Relaxed surfaces of YI3 (R-3)

Miller indices refer to the conventional cell with roughly a = 7.5 Å, c = 20.8 Å. A slab's termination, or an adsorbate's site, needn't be the most stable one. Unless it was free, the lattice is the bulk crystal's, which may come from another functional.

A (0001) slab (12 I and 4 Y atoms), relaxed in r2SCAN+rVV10:
16
Lattice="7.4933 0 0 -3.7467 6.4894 0 0 0 25.7426" pbc="T T F"
I -1.185 2.169 7.65
I 2.461 4.379 7.65
I -1.276 6.431 7.65
Y 0 0 9.395
Y 0 4.326 9.41
I 1.185 2.158 11.155
I -2.471 4.384 11.155
I 1.286 6.437 11.155
I 2.562 0.006 14.588
I 6.208 2.216 14.588
I 2.471 4.268 14.588
Y 3.747 2.163 16.347
Y 0 4.326 16.333
I 1.276 2.221 18.093
I -2.461 4.274 18.093
I 1.185 6.484 18.093

A (10-17) slab (24 I and 8 Y atoms), relaxed in r2SCAN+rVV10:
32
Lattice="7.4933 0 0 -3.7467 16.6557 0 0 0 27.4528" pbc="T T F"
I 1.469 5.948 7.717
I 5.135 7.535 8.298
I 1.161 9.898 9.357
I 2.962 2.399 9.581
Y 3.727 5.123 9.554
Y 0.038 7.192 10.079
I -2.481 11.978 10.287
I 6.35 4.534 10.905
I 1.274 13.824 11.141
I 2.472 6.502 11.819
Y -0.018 11.186 11.848
I -2.588 15.861 12.131
I -1.216 8.465 12.51
Y 3.733 13.152 12.779
I 5.043 1.196 13.129
I 2.429 10.507 13.485
I 1.318 3.019 13.968
I -1.296 12.33 14.324
Y 0.014 0.374 14.674
I 4.962 5.061 14.943
I 2.588 14.321 15.322
Y 3.765 2.34 15.605
I 1.275 7.024 15.634
I -1.274 16.358 16.312
I 4.89 8.992 16.547
I 6.228 1.548 17.166
Y 3.709 6.334 17.374
Y 0.02 8.402 17.899
I 0.785 11.127 17.872
I 2.586 3.628 18.096
I 6.105 5.991 19.155
I 2.277 7.578 19.736

A (01-15) slab (18 I and 6 Y atoms), relaxed in r2SCAN+rVV10:
24
Lattice="7.4933 0 0 3.7467 12.8496 0 0 0 28.7674" pbc="T T F"
I 2.292 0.892 8.88
I 9.871 12.266 9.711
I 8.338 4.686 10.21
Y 7.54 1.995 10.573
I 6.331 10.117 11.114
Y 3.73 0.043 11.41
I 4.898 2.815 11.757
I 2.458 8.2 12.356
I 1.302 1.001 13.032
I 6.184 6.534 13.463
Y 7.496 9.238 13.777
I 8.718 12.012 14.013
I 2.522 4.687 14.754
Y 3.744 7.461 14.99
I 5.056 10.165 15.305
I 6.191 2.849 15.735
I 8.782 8.5 16.412
I 2.596 1.035 17.01
Y 3.763 3.808 17.358
I 4.909 6.583 17.653
Y 7.447 1.855 18.194
I 10.396 12.014 18.558
I 1.369 4.433 19.057
I 5.201 2.958 19.888
